Relaxed surfaces of SrCdInSbO6 (R3)

Miller indices refer to the conventional cell with roughly a = 5.5 Å, c = 15.6 Å. A slab's termination, or an adsorbate's site, needn't be the most stable one. Unless it was free, the lattice is the bulk crystal's, which may come from another functional.

A (0001) slab (3 Cd, 3 In, 18 O, 3 Sb and 3 Sr atoms), relaxed in r2SCAN with the first 10 atoms held:
30
Lattice="5.5812 0 0 -2.7906 4.8335 0 0 0 29.905" pbc="T T F"
Sr 0 3.222 12.861
O 1.539 0.186 13.835
O 4.651 1.24 13.835
O 2.182 3.408 13.835
In 2.791 1.611 14.768
Sb 0 0 15.115
O 3.864 0.16 16.139
O 0.997 1.407 16.139
O 3.511 3.266 16.139
Cd 0 3.222 17.044
Sr 0 0 7.984
O 2.209 0.132 8.637
O 4.362 1.847 8.637
O 1.8 2.854 8.637
In 0 3.222 9.671
Sb 2.791 1.611 9.849
O 3.545 0.072 10.931
O 1.08 1.727 10.931
O 3.746 3.034 10.931
Cd 0 0 11.914
Sr 2.791 1.611 18.021
O -0.616 1.768 19.011
O 1.568 3.416 19.011
O -0.952 4.483 19.011
In 0 0 20.113
Sb 0 3.222 20.244
O 0.71 1.699 21.307
O -1.675 3.369 21.307
O 0.965 4.599 21.307
Cd 2.791 1.611 21.677
